Relaxed surfaces of As2F2Ba3Ca (P-1)

Miller indices refer to the conventional cell with roughly a = 7.2 Å, b = 8.2 Å, c = 7.3 Å, alpha = 90.0°, beta = 99.8°, gamma = 90.0°. A slab's termination, or an adsorbate's site, needn't be the most stable one. Unless it was free, the lattice is the bulk crystal's, which may come from another functional.

A (102) slab (16 As, 24 Ba, 8 Ca and 16 F atoms), relaxed in r2SCAN+rVV10:
64
Lattice="8.2851 0 0 -0.1028 16.9426 0 0 0 26.5699" pbc="T T F"
As 7.756 9.282 8.034
As 4.725 0.944 8.146
Ba 6.033 15.09 8.114
Ca 6.477 6.725 8.38
Ba 7.384 2.633 8.462
F 5.637 4.6 8.457
Ba 1.94 16.365 8.5
Ba 5.02 10.734 8.678
Ca 1.909 7.963 8.833
Ba 3.288 3.655 9.15
Ba 0.847 12.005 9.103
F 6.676 12.672 9.082
F 1.39 1.793 9.412
As 0.552 5.455 9.43
F 2.58 10.057 9.489
As 3.576 13.78 9.496
As 4.492 7.418 10.534
As 7.834 15.649 10.79
F 6.955 2.286 10.992
F 5.52 10.929 11.282
Ca 6.113 13.204 11.302
Ba 5.09 0.314 11.44
Ba 6.27 4.729 11.422
Ba 7.373 8.922 11.393
Ca 2.094 14.367 11.906
Ba 0.923 1.544 12.094
Ba 3.143 10.192 12.081
Ba 2.02 5.861 12.161
As 0.385 11.892 12.393
F 2.571 16.532 12.442
F 1.395 8.333 12.585
As 3.732 3.2 12.726
As 4.451 13.743 13.844
F 6.787 8.61 13.985
F 5.612 0.411 14.128
As 7.797 5.05 14.177
Ba 6.163 11.082 14.409
Ba 5.039 6.751 14.489
Ba 7.259 15.399 14.476
Ca 6.089 2.576 14.664
Ba 1.913 12.213 15.148
Ba 3.092 16.629 15.13
Ba 0.809 8.02 15.177
Ca 2.069 3.738 15.267
F 2.662 6.014 15.288
F 1.227 14.656 15.577
As 0.349 1.293 15.78
As 3.69 9.524 16.036
As 4.606 3.162 17.073
F 5.602 6.886 17.081
As 7.63 11.487 17.14
F 6.792 15.15 17.158
Ba 4.895 13.288 17.42
F 1.506 4.271 17.488
Ba 7.335 4.937 17.467
Ca 6.274 8.98 17.737
Ba 3.162 6.209 17.892
Ba 6.242 0.577 18.069
F 2.545 12.343 18.112
Ba 0.799 14.309 18.108
Ca 1.705 10.217 18.189
As 3.457 15.999 18.424
Ba 2.15 1.853 18.456
As 0.426 7.66 18.536

A (001) slab (8 As, 12 Ba, 4 Ca and 8 F atoms), relaxed in r2SCAN+rVV10:
32
Lattice="7.0124 0 0 0.1141 8.2843 0 0 0 30.5863" pbc="T T F"
Ba 3.232 1.962 7.804
F 1.076 1.348 8.735
As 2.72 4.478 9.45
Ba 0.919 7.332 9.834
Ba 6.591 3.272 9.947
As 4.828 0.525 10.047
F 6.387 5.643 11.13
Ca 4.173 6.154 11.311
Ca 2.895 2.261 11.561
F 0.742 2.771 12.259
As 2.224 7.893 12.895
Ba 6.017 0.883 13.299
Ba 0.481 5.111 13.515
As 4.407 3.8 13.561
F 6.077 6.969 14.771
Ba 2.251 2.001 15.27
Ba 3.627 6.391 15.317
F 6.812 1.423 15.815
As 1.47 4.592 17.025
Ba 5.397 3.28 17.071
Ba 6.873 7.509 17.288
As 3.654 0.499 17.691
F 5.135 5.621 18.328
Ca 2.982 6.131 19.025
Ca 1.705 2.238 19.276
F 6.503 2.749 19.456
As 1.05 7.867 20.539
Ba 6.299 5.119 20.639
Ba 4.959 1.06 20.752
As 3.157 3.914 21.137
F 4.802 7.044 21.851
Ba 2.646 6.43 22.782

A (11-1) slab (12 As, 18 Ba, 6 Ca and 12 F atoms), relaxed in r2SCAN+rVV10:
48
Lattice="9.3269 0 0 -4.4992 9.9586 0 0 0 29.0015" pbc="T T F"
Ba 0.38 7.013 7.983
Ba 4.059 5.582 8.24
F 0.627 4.527 8.476
F 0.178 9.356 8.724
Ba 7.502 3.531 8.922
As -2.521 6.883 8.868
Ca 2.642 0.163 9.239
As 4.321 2.734 9.537
As 0.041 1.276 10.199
Ca 1.687 3.754 10.381
As 2.228 6.784 10.654
Ba 5.901 0.055 10.936
Ba 4.964 8.273 11.263
F -1.299 9.282 11.283
F -1.895 4.23 11.414
Ba -0.934 6.599 11.931
Ba 4.934 4.113 12.458
Ba -0.915 2.462 13.018
F 5.912 6.497 12.957
F 5.213 1.451 13.093
Ba 2.506 0.737 13.404
As 1.792 4.009 13.512
Ca 2.336 6.99 13.86
As 4.039 9.42 14.25
As -0.204 8.214 14.752
Ca 5.998 0.686 15.142
As 6.542 3.666 15.489
Ba 5.828 6.939 15.597
F 3.121 6.224 15.909
F 2.422 1.178 16.045
Ba -0.078 5.213 15.984
Ba 3.4 3.563 16.543
Ba -0.059 1.076 17.07
F 0.902 3.445 17.588
F 5.134 8.352 17.718
Ba -1.13 9.361 17.739
Ba 2.433 7.62 18.066
As 6.106 0.891 18.347
Ca 6.647 3.921 18.62
As -1.033 6.399 18.803
As 4.013 4.941 19.464
Ca 5.692 7.512 19.763
As 1.528 0.792 20.133
Ba 0.832 4.144 20.08
F 3.657 8.278 20.278
F 7.707 3.148 20.525
Ba 4.275 2.094 20.761
Ba 7.954 0.663 21.018

A (010) slab (8 As, 12 Ba, 4 Ca and 8 F atoms), relaxed in r2SCAN+rVV10:
32
Lattice="7.0124 0 0 -1.249 7.3332 0 0 0 31.5301" pbc="T T F"
As 2.433 1.23 8.043
Ba -0.101 5.796 8.179
F 6.174 3.469 8.945
Ba 3.728 3.733 9.257
F 4.957 6.483 9.806
Ca 4.151 0.11 9.966
Ba 0.523 1.983 10.533
As 1.46 5.3 11.155
As 4.467 2.109 12.017
Ba 5.405 5.546 12.442
F 0.799 0.694 12.96
Ca 2.913 0.044 13.527
Ba 2.234 3.623 13.791
F -0.174 4.373 14.356
Ba 6.092 1.752 14.854
As 3.657 5.983 15.321
As 2.106 1.35 16.209
Ba -0.329 5.581 16.676
F 5.937 2.96 17.174
Ba 3.529 3.71 17.739
Ca 2.851 7.29 18.003
F 4.964 6.639 18.57
Ba 0.359 1.787 19.088
As 1.297 5.224 19.513
As 4.304 2.033 20.376
Ba 5.24 5.35 20.997
Ca 1.612 7.223 21.564
F 0.807 0.85 21.724
Ba 2.035 3.6 22.273
F -0.411 3.864 22.586
Ba 5.864 1.537 23.351
As 3.33 6.103 23.487

A (001) slab (12 As, 18 Ba, 6 Ca and 12 F atoms), relaxed in r2SCAN+rVV10 with the first 20 atoms held:
48
Lattice="7.0124 0 0 0.1141 8.2843 0 0 0 37.9187" pbc="T T F"
F 6.046 6.952 14.672
Ba 2.254 2 15.232
Ba 3.624 6.391 15.354
F 6.844 1.439 15.914
As 1.447 4.602 16.936
Ba 5.389 3.289 17.138
Ba 6.832 7.474 17.231
As 3.646 0.506 17.61
F 5.093 5.647 18.291
Ca 2.943 6.143 18.941
Ca 1.685 2.357 18.978
F 6.547 2.853 19.628
As 0.982 7.993 20.309
Ba 4.809 1.025 20.688
Ba 6.251 5.211 20.78
As 3.182 3.897 20.982
F 4.797 7.06 22.005
Ba 1.004 2.108 22.565
Ba 2.375 6.499 22.686
F 5.595 1.547 23.247
Ba 3.253 1.953 7.812
F 1.089 1.337 8.722
As 2.739 4.472 9.457
Ba 0.935 7.329 9.842
Ba 6.607 3.262 9.94
As 4.843 0.52 10.065
F 6.396 5.63 11.112
Ca 4.187 6.149 11.333
Ca 2.913 2.258 11.565
F 0.756 2.761 12.251
As 2.229 7.887 12.906
Ba 6.024 0.901 13.316
Ba 0.489 5.105 13.492
As 4.418 3.799 13.574
As 0.211 4.7 24.345
Ba 4.14 3.394 24.426
Ba 5.617 7.599 24.603
As 2.399 0.613 25.013
F 3.872 5.738 25.667
Ca 1.716 6.241 26.354
Ca 0.442 2.351 26.586
F 5.245 2.869 26.806
As 6.797 7.98 27.854
Ba 5.034 5.237 27.979
Ba 3.693 1.171 28.077
As 1.89 4.028 28.462
F 3.539 7.162 29.197
Ba 1.375 6.547 30.106

A (102) slab (24 As, 36 Ba, 12 Ca and 24 F atoms), relaxed in r2SCAN+rVV10 with the first 32 atoms held:
96
Lattice="8.2851 0 0 -0.1028 16.9426 0 0 0 32.6389" pbc="T T F"
F 6.842 8.596 14.034
As 4.428 13.693 13.969
F 5.529 0.383 14.211
As 7.819 4.992 14.185
Ba 7.278 15.323 14.425
Ba 5.013 6.733 14.497
Ba 6.248 11.068 14.464
Ca 5.996 2.609 14.558
Ca 2.193 3.712 15.047
Ba 1.838 12.196 15.14
Ba 3.073 16.531 15.107
Ba 0.808 7.941 15.18
As 0.369 1.329 15.42
F 2.659 5.938 15.394
As 3.657 9.571 15.635
F 1.244 14.667 15.571
As 4.435 3.071 17.004
F 6.745 14.917 17.068
F 5.433 6.704 17.245
As 7.722 11.313 17.219
Ba 6.254 0.446 17.499
Ba 7.284 4.701 17.459
Ba 4.916 13.054 17.532
Ca 5.899 8.93 17.592
Ba 3.079 5.91 18.142
Ca 2.096 10.033 18.081
Ba 1.844 1.574 18.175
Ba 0.711 14.262 18.214
F 2.563 12.259 18.428
As 0.273 7.65 18.454
F 1.25 4.046 18.605
As 3.561 15.892 18.67
As 7.742 9.324 8.029
As 4.74 0.939 8.13
Ba 6.047 15.082 8.115
Ca 6.475 6.762 8.341
Ba 7.38 2.665 8.394
F 5.638 4.633 8.374
Ba 1.947 16.366 8.465
Ba 4.996 10.752 8.684
Ca 1.896 8.01 8.805
Ba 3.302 3.675 9.076
Ba 0.84 12.038 9.116
F 6.66 12.677 9.107
F 1.386 1.809 9.297
As 0.564 5.474 9.345
F 2.564 10.083 9.483
As 3.582 13.808 9.501
As 4.495 7.434 10.501
As 7.845 15.643 10.785
F 6.969 2.317 10.933
F 5.494 10.945 11.278
Ca 6.074 13.205 11.324
Ba 5.122 0.337 11.407
Ba 6.326 4.776 11.381
Ba 7.342 8.972 11.4
Ca 2.124 14.374 11.915
Ba 0.94 1.539 12.009
Ba 2.007 5.903 12.068
Ba 3.132 10.195 12.13
As 0.365 11.942 12.379
F 2.624 16.537 12.439
F 1.337 8.335 12.543
As 3.762 3.25 12.583
F 6.755 4.307 20.096
As 4.33 9.392 20.056
F 5.366 13.048 20.2
As 7.727 0.7 20.26
Ba 4.96 2.447 20.509
Ba 6.085 6.739 20.571
Ba 7.152 11.103 20.63
Ca 5.865 15.211 20.724
Ba 0.75 3.67 21.239
Ba 2.97 12.305 21.232
Ba 1.766 7.866 21.258
Ca 1.915 16.379 21.315
F 2.598 1.697 21.361
F 1.122 10.325 21.706
As 0.144 13.941 21.854
As 3.597 5.208 22.138
As 4.407 15.777 23.138
F 5.528 2.559 23.156
As 7.528 7.168 23.294
F 6.706 10.833 23.342
Ba 7.252 0.604 23.523
F 1.329 16.907 23.531
Ba 4.79 8.967 23.563
Ca 6.196 4.632 23.834
Ba 3.096 1.89 23.955
Ba 0.712 9.977 24.245
Ba 6.042 13.218 24.174
Ca 1.617 5.88 24.298
F 2.454 8.009 24.265
As 3.352 11.703 24.509
Ba 1.942 14.503 24.524
As 0.35 3.318 24.61

A (11-1) slab (20 As, 30 Ba, 10 Ca and 20 F atoms), relaxed in r2SCAN+rVV10 with the first 32 atoms held:
80
Lattice="9.3269 0 0 -4.4992 9.9586 0 0 0 38.1734" pbc="T T F"
As -0.205 8.186 14.758
Ca 6.02 0.704 15.145
As 6.531 3.722 15.427
Ba 5.793 6.951 15.614
F 3.125 6.212 15.871
F 2.456 1.184 15.998
Ba -0.083 5.194 15.976
Ba 3.387 3.566 16.516
Ba -0.047 1.049 17.072
F 0.884 3.431 17.589
Ba -1.076 9.379 17.612
F 5.043 8.361 17.717
Ba 2.375 7.623 17.974
As 6.136 0.892 18.16
Ca 6.647 3.911 18.442
As -0.954 6.388 18.829
As 4.128 5.125 19.344
Ca 5.854 7.602 19.731
As 1.538 0.662 20.013
Ba 0.799 3.89 20.2
F 7.458 3.151 20.456
Ba 4.25 2.134 20.562
F 2.29 8.082 20.584
Ba 7.72 0.505 21.102
Ba -0.213 7.947 21.658
F 5.217 0.371 22.175
Ba 3.257 6.319 22.197
F 0.049 5.301 22.303
Ba 6.708 4.562 22.559
As -3.357 7.79 22.746
Ca 1.653 0.85 23.028
As 3.379 3.327 23.415
Ba 0.376 7.012 7.966
Ba 4.051 5.579 8.221
F 0.624 4.524 8.455
F 0.178 9.356 8.702
Ba 7.496 3.529 8.898
As -2.526 6.876 8.854
Ca 2.641 0.159 9.219
As 4.313 2.731 9.516
As 0.039 1.275 10.175
Ca 1.68 3.752 10.36
As 2.219 6.78 10.64
Ba 5.899 0.056 10.916
Ba 4.958 8.272 11.239
F -1.291 9.273 11.264
F -1.902 4.22 11.389
Ba -0.95 6.586 11.929
Ba 4.928 4.122 12.432
F 5.894 6.508 12.943
Ba -0.917 2.455 12.993
F 5.209 1.45 13.078
Ba 2.514 0.734 13.374
As 1.786 4.004 13.498
Ca 2.334 6.985 13.826
As 4.044 9.419 14.221
As -0.87 2.094 23.952
Ca 0.84 4.528 24.347
As 1.388 7.509 24.676
Ba 5.16 0.821 24.8
F 2.464 0.104 25.096
F 6.607 5.005 25.23
Ba 4.091 9.058 25.181
Ba -1.754 7.39 25.741
Ba 4.124 4.927 26.244
F 5.076 7.293 26.785
F 4.465 2.24 26.909
Ba 7.543 3.241 26.934
Ba 1.774 1.498 27.258
As 0.955 4.733 27.534
Ca 1.494 7.76 27.813
As 7.634 0.279 27.999
As -1.139 8.782 28.658
Ca 5.033 1.395 28.954
As 5.7 4.637 29.319
Ba 5.005 7.984 29.275
F 2.996 2.157 29.471
F 2.55 6.988 29.719
Ba -0.877 5.934 29.952
Ba 2.798 4.501 30.207
